Relaxed point defects in KScSeS (R3m)

Each is one defect in a periodic cell, named by the atoms that it adds and removes. Nearby atoms may have rearranged, and its site needn't be the most stable one. Unless it was free, the lattice is the bulk crystal's, which may come from another functional.

S in place of one Sc atom (K12S13Sc11Se12, charge -3), loosely relaxed in r2SCAN+rVV10:
48
Lattice="-7.7793 2.2457 -7.3686 -1.9448 -7.8599 -7.3686 -9.7241 1.1228 7.3686" pbc="T T T"
Sc -9.695 -3.359 -10.853
S -9.755 -5.608 -9.489
S -5.907 -5.6 -9.505
S -7.798 -2.293 -9.496
S -11.548 -2.174 -9.419
K -15.66 -4.467 -7.397
K -4.032 -4.456 -7.3
K -5.88 -1.237 -7.268
K -13.539 -1.052 -7.263
K -9.663 -1.029 -7.276
K -11.621 -4.537 -7.206
K -7.89 -4.513 -7.242
Se -6.938 -6.661 -5.218
Se -13.663 -3.362 -5.078
Se -3.825 -6.706 -4.984
Se -17.513 -3.354 -5.033
Se -5.826 -3.311 -4.954
Se -9.743 -3.206 -5.035
Se -11.736 0.055 -4.97
Se -7.804 0.061 -4.995
S -9.135 -6.627 -4.819
Sc -13.847 1.461 -3.65
Sc -13.573 -5.573 -3.502
Sc -11.706 -2.292 -3.501
Sc -7.86 -2.284 -3.49
Sc -15.553 -2.226 -3.488
Sc -3.881 -2.201 -3.518
Sc -5.858 1.141 -3.498
Sc -9.798 1.151 -3.484
Sc -5.754 -5.462 -3.254
S -13.683 -1.083 -2.212
S -1.919 -1.136 -2.179
S -11.88 -4.395 -2.076
S -9.788 -1.095 -2.125
S -5.825 -1.074 -2.142
S -11.687 2.317 -2.075
S -7.62 -4.364 -2.034
S -15.678 2.005 -1.97
K -3.72 -0.127 -0.139
K -11.648 -6.673 -0.01
K -9.787 -3.411 -0.041
K -7.847 -0.068 -0.021
K -11.835 -0.035 -0.024
Se -11.709 -2.278 2.332
Se -7.841 -2.292 2.283
Se -9.998 0.996 2.274
Se -13.673 1.155 2.338
Sc -9.7 -1.097 3.864

S in place of one Sc atom (K12S13Sc11Se12, charge -5), relaxed in r2SCAN+rVV10:
48
Lattice="-7.7793 2.2457 -7.3686 -1.9448 -7.8599 -7.3686 -9.7241 1.1228 7.3686" pbc="T T T"
Se -11.515 -4.497 -12.378
Sc -9.681 -3.302 -10.889
S -9.749 -5.587 -9.482
S -5.891 -5.593 -9.541
S -7.785 -2.273 -9.543
S -11.576 -2.174 -9.492
K -15.557 -4.487 -7.369
K -9.627 -0.996 -7.356
K -4.004 -4.522 -7.295
K -11.654 -4.374 -7.33
K -7.835 -4.441 -7.33
K -13.52 -1.014 -7.296
K -5.936 -1.527 -7.144
Se -7.18 -6.659 -5.379
Se -17.494 -3.367 -5.056
Se -13.654 -3.293 -5.104
Se -9.706 -3.245 -5.077
Se -7.781 0.016 -4.987
Se -11.68 0.053 -4.984
Se -5.797 -3.387 -4.897
Sc -13.598 -5.551 -3.617
Sc -13.861 1.508 -3.558
Sc -5.837 -5.62 -3.485
Sc -11.68 -2.299 -3.523
Sc -15.588 -2.197 -3.517
Sc -3.833 -2.209 -3.515
Sc -9.746 1.129 -3.507
Sc -5.864 1.129 -3.472
Sc -7.845 -2.335 -3.444
S -13.679 -1.18 -2.242
S -1.854 -1.051 -2.232
S -11.872 -4.391 -2.113
S -9.737 -1.092 -2.091
S -5.811 -1.066 -2.101
S -11.656 2.297 -2.139
S -7.597 -4.393 -2.033
S -15.535 1.688 -1.571
K -11.991 -0.062 -0.15
K -3.632 -0.094 -0.097
K -11.572 -6.686 -0.039
K -9.761 -3.401 -0.046
K -7.777 0.178 0.243
Se -10.291 1.171 1.928
Se -7.809 -2.278 2.254
Se -11.674 -2.214 2.306
Se -13.77 1.127 2.339
S -7.746 0.997 3.404
Sc -9.432 -0.711 3.802

S in place of one Sc atom (K12S13Sc11Se12, charge -2, atomic moments summing to 0.7 μB), relaxed in r2SCAN+rVV10:
48
Lattice="-7.7793 2.2457 -7.3686 -1.9448 -7.8599 -7.3686 -9.7241 1.1228 7.3686" pbc="T T T"
Sc -9.723 -3.363 -10.899
S -9.75 -5.595 -9.51
S -5.89 -5.587 -9.518
S -7.813 -2.292 -9.539
S -11.581 -2.188 -9.472
K -15.669 -4.459 -7.418
K -11.665 -4.479 -7.279
K -7.845 -4.408 -7.335
K -3.987 -4.442 -7.323
K -13.531 -1.045 -7.286
K -9.677 -1.038 -7.301
K -5.863 -1.269 -7.233
Se -7.263 -6.662 -5.262
Se -17.52 -3.351 -5.05
Se -13.652 -3.357 -5.084
Se -9.724 -3.261 -5.063
Se -3.905 -6.709 -5.019
Se -5.822 -3.337 -4.976
Se -11.711 0.042 -4.98
Se -7.791 0.056 -5.014
S -9.214 -6.662 -4.217
Sc -13.577 -5.531 -3.478
Sc -11.656 -2.299 -3.523
Sc -7.844 -2.285 -3.496
Sc -15.552 -2.229 -3.519
Sc -3.879 -2.193 -3.526
Sc -9.782 1.141 -3.498
Sc -5.855 1.138 -3.518
Sc -13.812 1.284 -3.548
Sc -5.779 -5.478 -3.334
S -13.667 -1.087 -2.21
S -5.816 -1.064 -2.156
S -1.934 -1.114 -2.188
S -11.847 -4.4 -2.099
S -7.596 -4.365 -2.062
S -9.744 -1.084 -2.119
S -11.712 2.304 -2.128
S -15.738 1.919 -1.908
K -9.753 -3.411 -0.06
K -3.739 -0.085 -0.1
K -11.675 -6.665 0.004
K -11.771 -0.02 -0.036
K -7.749 0.04 0.072
Se -11.7 -2.261 2.306
Se -7.834 -2.268 2.273
Se -9.882 1.031 2.278
Se -13.618 1.16 2.32
Sc -9.732 -1.149 3.882

Se in place of one K atom (K11S12Sc12Se13, charge +1), loosely relaxed in r2SCAN+rVV10:
48
Lattice="-7.7793 2.2457 -7.3686 -1.9448 -7.8599 -7.3686 -9.7241 1.1228 7.3686" pbc="T T T"
Sc -9.887 -3.313 -10.829
S -5.831 -5.59 -9.574
S -7.779 -2.318 -9.644
S -9.74 -5.604 -9.548
S -11.732 -2.194 -9.513
K -3.825 -4.628 -7.355
K -15.62 -4.486 -7.366
K -7.766 -4.495 -7.378
K -9.709 -1.067 -7.416
K -11.679 -4.466 -7.345
Se -7.075 1.828 -6.581
Se -7.78 -6.742 -5.097
Se -13.632 -3.361 -5.073
Se -17.713 -3.345 -5.111
Se -9.669 -3.329 -5.102
Se -5.843 -3.35 -5.072
Se -11.677 0.03 -5.062
Se -7.898 0.166 -5.095
Se -3.958 -6.706 -4.976
Sc -9.761 -5.649 -3.573
Sc -11.618 -2.254 -3.588
Sc -13.655 1.142 -3.584
Sc -13.581 -5.633 -3.541
Sc -5.885 -5.599 -3.536
Sc -7.746 -2.392 -3.483
Sc -15.394 -2.183 -3.464
Sc -3.877 -2.2 -3.546
Sc -9.858 1.221 -3.457
Sc -5.79 1.109 -3.438
S -9.664 -1.09 -2.266
S -15.576 2.238 -2.273
S -11.651 -4.49 -2.245
S -7.814 -4.495 -2.159
S -13.567 -1.129 -2.16
S -5.852 -1.107 -2.188
S -1.923 -1.122 -2.215
S -11.749 2.27 -2.145
K -9.808 -3.352 -0.047
K -5.85 -3.339 0.033
K -15.576 0.014 -0.034
K -11.676 -0.005 0.022
K -7.777 -0.009 0.006
K -3.756 0.008 0.004
Se -7.816 -2.303 2.279
Se -11.716 -2.245 2.305
Se -9.735 1.12 2.259
Se -13.664 1.161 2.309
Sc -9.744 -1.126 3.806

Se in place of one K atom (K11S12Sc12Se13, charge +3), loosely relaxed in r2SCAN+rVV10:
48
Lattice="-7.7793 2.2457 -7.3686 -1.9448 -7.8599 -7.3686 -9.7241 1.1228 7.3686" pbc="T T T"
Se -9.736 -5.618 -13.707
Sc -9.722 -3.251 -10.804
S -9.732 -5.62 -9.689
S -5.852 -5.563 -9.594
S -11.707 -2.279 -9.594
S -7.744 -2.285 -9.593
K -15.561 -4.576 -7.386
K -7.811 -4.506 -7.385
K -9.749 -1.12 -7.442
K -11.641 -4.484 -7.349
K -13.589 -1.11 -7.32
Se -3.785 -6.8 -5.246
Se -17.645 -3.453 -5.247
Se -7.782 0.125 -5.248
Se -7.722 -6.702 -5.069
Se -13.663 -3.36 -5.067
Se -5.872 -3.389 -5.052
Se -9.667 -3.334 -5.069
Se -11.631 0.022 -5.07
Sc -11.632 -2.282 -3.584
Sc -3.863 -2.227 -3.561
Sc -13.628 1.174 -3.584
Sc -9.812 -5.662 -3.528
Sc -13.588 -5.628 -3.528
Sc -6.003 -5.537 -3.42
Sc -7.797 -2.431 -3.422
Sc -15.336 -2.116 -3.419
Sc -9.829 1.062 -3.432
Sc -5.73 1.06 -3.436
S -11.669 -4.498 -2.195
S -13.512 -1.064 -2.164
S -9.688 -1.129 -2.213
S -5.885 -1.143 -2.224
S -1.94 -1.121 -2.193
S -15.566 2.252 -2.198
S -11.655 2.279 -2.211
S -7.834 -4.522 -2.091
K -3.901 -0.026 -0.075
K -13.599 -3.342 -0.047
K -9.797 -3.33 -0.014
K -15.528 0.005 -0.05
K -11.632 0.016 0.039
K -7.755 0.015 0.018
Se -11.682 -2.264 2.309
Se -7.795 -2.291 2.301
Se -13.632 1.123 2.304
Se -9.72 1.123 2.282
Sc -9.723 -1.095 3.84

Se in place of one K atom (K11S12Sc12Se13, charge -1), relaxed in r2SCAN+rVV10:
48
Lattice="-7.7793 2.2457 -7.3686 -1.9448 -7.8599 -7.3686 -9.7241 1.1228 7.3686" pbc="T T T"
Sc -9.722 -3.356 -10.823
S -5.767 -5.6 -9.499
S -11.695 -2.192 -9.521
S -7.765 -2.207 -9.523
S -9.736 -5.585 -9.424
K -7.734 -4.475 -7.35
K -9.737 -1.104 -7.388
K -3.775 -4.658 -7.337
K -15.903 -4.498 -7.342
K -11.725 -4.436 -7.339
Se -7.759 1.2 -7.016
Se -7.714 -6.743 -5.122
Se -13.66 -3.35 -5.097
Se -5.833 -3.36 -5.082
Se -9.692 -3.337 -5.096
Se -11.639 0.011 -5.043
Se -3.886 -6.721 -4.901
Se -17.522 -3.342 -4.919
Se -7.794 0.178 -4.89
Sc -13.591 -5.618 -3.588
Sc -9.723 -5.643 -3.608
Sc -11.678 -2.264 -3.559
Sc -3.884 -2.217 -3.568
Sc -13.628 1.117 -3.58
Sc -5.836 -5.596 -3.515
Sc -7.767 -2.309 -3.522
Sc -15.567 -2.227 -3.512
Sc -9.815 1.193 -3.393
Sc -5.767 1.205 -3.414
S -11.647 -4.507 -2.274
S -1.959 -1.111 -2.333
S -15.536 2.25 -2.348
S -7.805 -4.481 -2.185
S -13.587 -1.137 -2.18
S -9.704 -1.142 -2.174
S -5.833 -1.1 -2.182
S -11.759 2.283 -2.102
K -9.81 -3.524 0.023
K -5.844 -3.337 0.014
K -15.514 -0.008 -0.024
K -11.697 -0.017 0.027
K -7.747 -0.03 0.017
K -3.564 -0.042 0.031
Se -9.72 1.13 2.227
Se -11.678 -2.269 2.299
Se -7.798 -2.276 2.272
Se -13.661 1.167 2.304
Sc -9.731 -1.113 3.811

Se in place of one K atom (K11S12Sc12Se13, charge -3), relaxed in r2SCAN+rVV10:
48
Lattice="-7.7793 2.2457 -7.3686 -1.9448 -7.8599 -7.3686 -9.7241 1.1228 7.3686" pbc="T T T"
Se -11.644 -4.515 -12.146
Sc -9.717 -3.371 -10.741
S -5.746 -5.642 -9.497
S -11.644 -2.161 -9.453
S -7.757 -2.154 -9.497
S -9.732 -5.62 -9.328
K -3.677 -4.84 -7.353
K -16.005 -4.479 -7.365
K -7.685 -4.439 -7.355
K -13.613 -1.124 -7.354
K -6.029 -0.766 -7.352
Se -19.382 -4.46 -7.342
K -11.732 -4.403 -7.339
K -9.492 -0.718 -7.345
Se -7.665 -6.74 -5.156
Se -9.67 -3.267 -5.157
Se -13.724 -3.352 -5.142
Se -5.807 -3.353 -5.087
Se -11.626 0.023 -5.075
Se -17.564 -3.405 -4.799
Se -7.789 0.034 -4.778
Sc -13.611 -5.614 -3.661
Sc -9.71 -5.605 -3.693
Sc -11.696 -2.234 -3.587
Sc -3.88 -2.235 -3.564
Sc -13.616 1.092 -3.589
Sc -5.823 -5.604 -3.483
Sc -15.598 -2.27 -3.489
Sc -7.763 -2.241 -3.485
Sc -5.835 1.129 -3.372
Sc -9.748 1.109 -3.349
S -11.66 -4.469 -2.478
S -1.934 -1.112 -2.436
S -7.817 -4.512 -2.177
S -13.637 -1.136 -2.159
S -9.78 -1.221 -2.077
S -5.75 -1.143 -2.083
S -11.782 2.244 -2.078
K -9.936 -3.762 0.007
K -11.774 -0.062 0.035
K -7.733 -0.103 0.031
K -3.424 0.002 0.027
Se -9.725 1.122 2.13
Se -7.822 -2.349 2.228
Se -11.686 -2.332 2.288
Se -13.696 1.157 2.287
Sc -9.728 -1.119 3.708
S -7.755 -0.005 4.887

Se in place of one K atom (K11S12Sc12Se13, charge +2, atomic moments summing to 0.7 μB), relaxed in r2SCAN+rVV10:
48
Lattice="-7.7793 2.2457 -7.3686 -1.9448 -7.8599 -7.3686 -9.7241 1.1228 7.3686" pbc="T T T"
Se -9.687 -5.594 -13.414
Sc -9.723 -3.267 -10.834
S -9.721 -5.613 -9.684
S -5.846 -5.59 -9.582
S -11.682 -2.255 -9.577
S -7.765 -2.264 -9.581
K -15.586 -4.556 -7.412
K -11.648 -4.475 -7.366
K -7.788 -4.493 -7.374
K -9.745 -1.074 -7.437
K -13.607 -1.122 -7.338
Se -3.939 -6.739 -5.17
Se -17.455 -3.34 -5.175
Se -7.807 -0.042 -5.171
Se -7.725 -6.724 -5.07
Se -13.664 -3.375 -5.078
Se -5.842 -3.374 -5.069
Se -9.687 -3.328 -5.072
Se -11.661 0.007 -5.068
Sc -9.789 -5.654 -3.55
Sc -11.67 -2.291 -3.576
Sc -3.859 -2.228 -3.57
Sc -13.654 1.146 -3.574
Sc -13.582 -5.628 -3.54
Sc -5.939 -5.54 -3.467
Sc -7.767 -2.38 -3.467
Sc -9.831 1.061 -3.47
Sc -5.746 1.073 -3.467
Sc -15.409 -2.156 -3.446
S -11.662 -4.501 -2.218
S -13.57 -1.098 -2.163
S -9.701 -1.134 -2.213
S -5.851 -1.13 -2.21
S -1.94 -1.118 -2.228
S -15.562 2.256 -2.214
S -11.667 2.269 -2.211
S -7.805 -4.511 -2.14
K -3.86 -0.036 -0.067
K -13.581 -3.388 -0.048
K -9.789 -3.363 -0.044
K -15.557 0.034 -0.046
K -11.658 0 0.016
K -7.757 0.009 0.004
Se -11.667 -2.266 2.292
Se -7.811 -2.284 2.291
Se -13.633 1.132 2.29
Se -9.725 1.125 2.255
Sc -9.721 -1.084 3.832

Se in place of one K atom (K11S12Sc12Se13, charge -2, atomic moments summing to 0.6 μB), relaxed in r2SCAN+rVV10:
48
Lattice="-7.7793 2.2457 -7.3686 -1.9448 -7.8599 -7.3686 -9.7241 1.1228 7.3686" pbc="T T T"
Se -11.663 -4.508 -12.173
Sc -9.722 -3.36 -10.768
S -5.761 -5.636 -9.502
S -11.653 -2.173 -9.474
S -7.762 -2.171 -9.5
S -9.73 -5.616 -9.371
K -15.944 -4.482 -7.359
K -7.702 -4.45 -7.352
K -13.611 -1.124 -7.353
K -3.708 -4.793 -7.349
Se -19.381 -4.459 -7.342
K -11.725 -4.418 -7.34
K -9.523 -0.775 -7.344
K -6.006 -0.815 -7.349
Se -7.678 -6.741 -5.146
Se -5.819 -3.36 -5.079
Se -13.707 -3.345 -5.121
Se -9.676 -3.279 -5.146
Se -11.631 0.021 -5.069
Se -17.534 -3.386 -4.828
Se -7.791 0.014 -4.806
Sc -9.708 -5.604 -3.684
Sc -13.613 -5.613 -3.643
Sc -11.686 -2.236 -3.587
Sc -3.888 -2.241 -3.574
Sc -13.615 1.1 -3.59
Sc -5.836 -5.602 -3.481
Sc -15.576 -2.255 -3.475
Sc -7.769 -2.251 -3.482
Sc -9.752 1.105 -3.37
Sc -5.829 1.122 -3.398
S -11.656 -4.47 -2.442
S -1.945 -1.122 -2.403
S -15.533 2.245 -2.444
S -7.821 -4.514 -2.178
S -13.625 -1.13 -2.164
S -9.771 -1.209 -2.09
S -5.765 -1.145 -2.104
S -11.767 2.245 -2.092
K -9.908 -3.707 0.012
K -11.757 -0.052 0.033
K -7.74 -0.087 0.029
K -3.486 -0.002 0.025
Se -7.806 -2.338 2.245
Se -9.727 1.121 2.161
Se -11.684 -2.315 2.289
Se -13.683 1.149 2.289
Sc -9.725 -1.122 3.726

Se in place of one Sc atom (K12S12Sc11Se13, charge -1), loosely relaxed in r2SCAN+rVV10:
48
Lattice="-7.7793 2.2457 -7.3686 -1.9448 -7.8599 -7.3686 -9.7241 1.1228 7.3686" pbc="T T T"
Sc -9.734 -3.383 -10.9
S -9.723 -5.62 -9.528
S -5.839 -5.608 -9.522
S -7.819 -2.361 -9.518
S -11.651 -2.229 -9.524
K -15.66 -4.491 -7.434
K -13.594 -1.122 -7.353
K -9.706 -0.872 -7.442
K -11.608 -4.472 -7.298
K -7.837 -4.529 -7.273
K -3.863 -4.519 -7.337
K -5.856 -1.387 -7.212
Se -9.698 -2.928 -5.293
Se -3.924 -6.731 -5.055
Se -17.507 -3.351 -5.064
Se -13.636 -3.383 -5.108
Se -7.741 0.103 -5.066
Se -5.817 -3.436 -5.01
Se -11.738 0.11 -5.037
Se -7.865 -6.764 -4.912
Se -9.711 -5.679 -3.62
Sc -11.609 -2.231 -3.64
Sc -7.83 -2.203 -3.613
Sc -13.594 -5.566 -3.521
Sc -15.552 -2.282 -3.529
Sc -3.88 -2.226 -3.536
Sc -9.741 1.15 -3.525
Sc -5.833 1.134 -3.539
Sc -5.852 -5.603 -3.441
Sc -13.687 1.022 -3.384
S -11.7 -4.429 -2.228
S -7.766 -4.418 -2.202
S -13.563 -1.226 -2.167
S -9.727 -1.086 -2.181
S -5.83 -1.103 -2.191
S -1.951 -1.067 -2.199
S -11.652 2.243 -2.107
S -15.586 1.724 -1.922
K -11.587 -6.698 -0.077
K -9.727 -3.361 -0.03
K -11.649 0.007 0.033
K -7.774 -0.037 0.022
K -3.93 0.049 0.018
Se -7.78 -2.292 2.322
Se -11.644 -2.237 2.325
Se -13.591 1.133 2.294
Se -9.616 1.098 2.424
Sc -9.662 -1.222 3.953

Se in place of one Sc atom (K12S12Sc11Se13, charge -3), relaxed in r2SCAN+rVV10:
48
Lattice="-7.7793 2.2457 -7.3686 -1.9448 -7.8599 -7.3686 -9.7241 1.1228 7.3686" pbc="T T T"
Sc -9.701 -3.327 -10.891
S -5.821 -5.587 -9.571
S -7.749 -2.25 -9.569
S -9.703 -5.602 -9.536
S -11.608 -2.234 -9.535
K -15.645 -4.45 -7.456
K -9.644 -1.125 -7.371
K -11.645 -4.486 -7.341
K -7.812 -4.513 -7.314
K -4.033 -4.414 -7.269
K -5.841 -1.277 -7.267
K -13.471 -1.044 -7.318
K -7.94 2.158 -7.168
Se -7.726 -6.75 -5.076
Se -17.511 -3.374 -5.071
Se -13.622 -3.376 -5.144
Se -9.71 -3.316 -5.072
Se -11.566 0.058 -5.121
Se -3.883 -6.696 -5
Se -5.849 -3.374 -5.017
Se -7.739 -0.011 -5.002
Sc -11.626 -2.228 -3.652
Sc -13.571 1.152 -3.66
Sc -13.41 -5.64 -3.566
Sc -15.55 -2.241 -3.589
Sc -5.927 -5.608 -3.496
Sc -7.822 -2.325 -3.496
Sc -3.882 -2.237 -3.528
Sc -9.696 1.138 -3.51
Sc -5.785 1.122 -3.521
Se -10.481 -6.066 -2.295
S -13.61 -1.116 -2.334
S -9.722 -1.099 -2.167
S -5.795 -1.076 -2.164
S -1.975 -1.14 -2.174
S -11.645 2.236 -2.168
S -11.979 -4.143 -2.07
S -15.411 1.802 -2.078
S -7.511 -4.334 -2.046
K -9.736 -3.462 -0.084
K -11.816 -0.086 -0.097
K -7.761 0.013 0.025
K -3.851 0.068 -0.003
Se -9.898 1.016 2.044
Se -7.79 -2.252 2.222
Se -11.664 -2.249 2.311
Se -13.611 1.134 2.31
Sc -9.651 -0.942 3.802

Se in place of one Sc atom (K12S12Sc11Se13, charge -2, atomic moments summing to 0.7 μB), relaxed in r2SCAN+rVV10:
48
Lattice="-7.7793 2.2457 -7.3686 -1.9448 -7.8599 -7.3686 -9.7241 1.1228 7.3686" pbc="T T T"
Sc -9.715 -3.366 -10.902
S -5.843 -5.602 -9.57
S -7.773 -2.257 -9.568
S -9.721 -5.61 -9.527
S -11.61 -2.236 -9.546
K -15.604 -4.456 -7.416
K -9.668 -1.107 -7.366
K -11.646 -4.498 -7.313
K -7.82 -4.516 -7.306
K -4.013 -4.447 -7.307
K -5.858 -1.25 -7.303
K -13.468 -1.04 -7.311
K -7.855 2.206 -7.277
Se -7.718 -6.759 -5.07
Se -17.507 -3.369 -5.071
Se -13.634 -3.364 -5.123
Se -9.712 -3.308 -5.069
Se -11.6 0.037 -5.081
Se -3.875 -6.728 -5.029
Se -5.836 -3.369 -5.04
Se -7.763 0.01 -5.03
Sc -13.609 -5.651 -3.636
Sc -15.554 -2.241 -3.565
Sc -11.612 -2.243 -3.621
Sc -13.579 1.165 -3.629
Sc -5.899 -5.617 -3.519
Sc -7.816 -2.3 -3.52
Sc -3.9 -2.249 -3.53
Sc -9.709 1.131 -3.512
Sc -5.832 1.134 -3.532
Se -10.085 -5.841 -2.29
S -13.608 -1.117 -2.258
S -9.723 -1.109 -2.155
S -5.799 -1.076 -2.178
S -1.94 -1.123 -2.2
S -11.657 2.239 -2.159
S -11.96 -4.309 -2.106
S -7.478 -4.317 -2.057
S -15.546 1.901 -2.109
K -9.718 -3.43 -0.051
K -11.749 -0.041 -0.038
K -3.849 0.038 -0.001
K -7.773 0.022 0.058
Se -7.786 -2.269 2.242
Se -9.849 1.049 2.218
Se -11.7 -2.287 2.275
Se -13.667 1.121 2.278
Sc -9.757 -1.104 3.727

K in place of one S atom (K13S11Sc12Se12, charge +3), loosely relaxed in r2SCAN+rVV10:
48
Lattice="-7.7793 2.2457 -7.3686 -1.9448 -7.8599 -7.3686 -9.7241 1.1228 7.3686" pbc="T T T"
K -9.711 -5.604 -14.702
Se -11.576 -4.533 -12.285
Sc -9.71 -2.957 -11.16
S -11.584 -2.269 -9.551
S -5.924 -5.677 -9.525
S -7.881 -2.286 -9.524
K -9.726 -5.631 -9.442
K -15.585 -4.461 -7.371
K -3.904 -4.53 -7.342
K -9.688 -1.072 -7.329
K -5.877 -1.11 -7.343
K -11.87 -4.354 -7.184
K -7.596 -4.38 -7.163
Se -11.882 -0.119 -5.19
Se -7.765 -6.75 -5.072
Se -9.731 -3.343 -5.07
Se -13.703 -3.371 -4.982
Se -5.759 -3.32 -4.995
Se -17.58 -3.411 -4.918
Se -7.77 0.11 -4.918
Sc -10.103 0.909 -3.821
Sc -5.468 0.934 -3.797
Sc -9.693 -5.592 -3.554
Sc -13.536 -5.618 -3.495
Sc -5.832 -5.609 -3.537
Sc -11.736 -2.308 -3.504
Sc -7.778 -2.235 -3.54
Sc -3.86 -2.228 -3.461
Sc -13.705 1.101 -3.504
Sc -15.598 -2.265 -3.441
S -11.656 -4.489 -2.158
S -7.776 -4.481 -2.198
S -1.915 -1.103 -2.153
S -9.713 -1.046 -2.221
S -5.814 -1.031 -2.185
S -11.603 2.223 -2.222
S -15.553 2.261 -2.159
S -13.641 -1.136 -2.135
K -5.922 -3.415 -0.061
K -11.606 0.038 -0.12
K -9.716 -3.398 0.003
K -3.831 0.01 0.037
K -7.762 -0.243 0.185
Se -11.65 -2.036 2.189
Se -13.423 1.038 2.187
Se -9.683 1.15 2.29
Se -7.83 -2.317 2.387
Sc -9.692 -1.046 3.873

K in place of one Se atom (K13S12Sc12Se11, charge +3), relaxed in r2SCAN+rVV10:
48
Lattice="-7.7793 2.2457 -7.3686 -1.9448 -7.8599 -7.3686 -9.7241 1.1228 7.3686" pbc="T T T"
Sc -10.03 -3.216 -10.644
S -9.63 -5.576 -9.656
S -5.935 -5.578 -9.665
S -7.784 -2.372 -9.667
S -11.822 -2.187 -9.452
K -15.392 -4.61 -7.538
K -7.786 -4.508 -7.363
K -3.924 -4.516 -7.371
K -5.861 -1.161 -7.368
K -11.681 -4.53 -7.332
K -13.657 -1.172 -7.259
K -9.673 -1.119 -7.347
Se -7.788 -6.755 -5.099
Se -3.751 -6.701 -5.073
K -17.503 -3.431 -5.129
Se -9.732 -3.387 -5.096
Se -5.85 -3.392 -5.086
Se -11.637 0.002 -5.1
Se -7.664 0.076 -5.069
Se -13.728 -3.363 -5.033
Sc -13.631 -5.626 -3.554
Sc -5.9 -5.627 -3.587
Sc -7.81 -2.321 -3.583
Sc -3.91 -2.275 -3.595
Sc -11.593 -2.236 -3.582
Sc -9.684 1.127 -3.6
Sc -13.552 1.163 -3.585
Sc -9.757 -5.648 -3.547
Sc -15.247 -2.076 -3.275
Sc -5.844 0.752 -3.263
S -2.001 -1.171 -2.252
S -9.688 -1.088 -2.255
S -11.602 2.236 -2.258
S -11.684 -4.492 -2.197
S -7.807 -4.524 -2.197
S -15.554 2.211 -2.196
S -5.847 -1.316 -2.076
S -13.448 -1.04 -2.087
K -9.732 -3.201 -0.161
K -0.153 -0.101 -0.184
K -7.81 -0.016 0.039
K -3.848 0.014 0.024
K -11.616 0.017 0.066
Se -11.661 -2.368 2.313
Se -7.814 -2.365 2.334
Se -9.744 1.098 2.312
Se -13.706 1.171 2.317
Sc -9.731 -1.152 3.813

K in place of one Sc atom (K13S12Sc11Se12, charge -2), relaxed in r2SCAN+rVV10:
48
Lattice="-7.7793 2.2457 -7.3686 -1.9448 -7.8599 -7.3686 -9.7241 1.1228 7.3686" pbc="T T T"
Sc -9.719 -3.37 -10.9
S -7.785 -2.294 -9.553
S -9.726 -5.614 -9.518
S -5.882 -5.607 -9.55
S -11.612 -2.24 -9.532
K -15.575 -4.494 -7.395
K -9.674 -1.03 -7.387
K -11.648 -4.491 -7.303
K -7.819 -4.518 -7.301
K -4.021 -4.467 -7.297
K -5.877 -1.254 -7.29
K -13.473 -1.041 -7.288
Se -7.573 -6.834 -5.141
Se -17.499 -3.369 -5.082
Se -13.63 -3.367 -5.097
Se -9.707 -3.147 -5.134
Se -3.847 -6.752 -5.034
Se -5.844 -3.38 -5.012
Se -11.633 0.016 -5.016
Se -7.769 0.044 -5.039
Sc -13.6 -5.602 -3.554
K -9.721 -5.623 -3.46
Sc -5.85 -5.624 -3.494
Sc -15.568 -2.262 -3.545
Sc -11.674 -2.264 -3.532
Sc -7.789 -2.252 -3.496
Sc -3.887 -2.243 -3.532
Sc -13.624 1.134 -3.537
Sc -9.716 1.123 -3.504
Sc -5.838 1.126 -3.53
S -13.647 -1.134 -2.207
S -5.797 -1.077 -2.159
S -1.94 -1.119 -2.197
S -11.936 -4.357 -2.058
S -9.723 -1.114 -2.131
S -15.575 1.932 -2.058
S -11.652 2.237 -2.13
S -7.517 -4.338 -2.026
K -11.637 -6.721 -0.03
K -9.733 -3.384 -0.022
K -11.781 -0.066 -0.029
K -3.781 -0.012 -0.016
K -7.767 0.016 0.068
Se -9.92 1.009 2.202
Se -11.697 -2.285 2.301
Se -7.784 -2.267 2.284
Se -13.66 1.121 2.303
Sc -9.71 -1.12 3.814

Sc in place of one S atom (K12S11Sc13Se12, charge +1, atomic moments summing to 1.7 μB), loosely relaxed in r2SCAN+rVV10:
48
Lattice="-7.7793 2.2457 -7.3686 -1.9448 -7.8599 -7.3686 -9.7241 1.1228 7.3686" pbc="T T T"
K -9.726 -5.614 -14.669
Se -11.573 -4.539 -12.223
Sc -9.723 -2.866 -10.952
Sc -9.697 -5.596 -10.355
S -5.754 -5.644 -9.484
S -11.676 -2.167 -9.514
S -7.767 -2.158 -9.482
K -15.63 -4.455 -7.314
K -11.71 -4.454 -7.33
K -7.748 -4.472 -7.312
K -3.865 -4.511 -7.294
K -9.692 -1.081 -7.291
K -5.84 -1.09 -7.293
Se -11.875 -0.118 -5.176
Se -9.722 -3.353 -5.05
Se -7.767 -6.741 -5.047
Se -13.666 -3.392 -5.026
Se -5.828 -3.363 -5.034
Se -17.589 -3.418 -4.856
Se -7.774 0.108 -4.855
Sc -10.148 0.878 -3.605
Sc -5.402 0.872 -3.584
Sc -13.528 -5.629 -3.519
Sc -9.709 -5.602 -3.539
Sc -5.853 -5.614 -3.513
Sc -15.576 -2.252 -3.456
Sc -11.723 -2.319 -3.518
Sc -7.792 -2.26 -3.512
Sc -3.874 -2.234 -3.515
Sc -13.704 1.109 -3.519
S -7.791 -4.497 -2.175
S -9.764 -1.209 -2.164
S -1.929 -1.115 -2.155
S -15.564 2.267 -2.151
S -11.763 2.256 -2.167
S -11.657 -4.506 -2.148
S -5.772 -1.168 -2.144
S -13.635 -1.136 -2.137
K -11.565 0.06 -0.095
K -5.947 -3.432 -0.007
K -7.769 -0.055 0.04
K -9.731 -3.448 0.057
K -3.84 0.01 0.075
Se -11.627 -2.034 2.172
Se -13.411 1.056 2.171
Se -7.826 -2.276 2.341
Se -9.665 1.157 2.303
Sc -9.693 -1.04 3.849
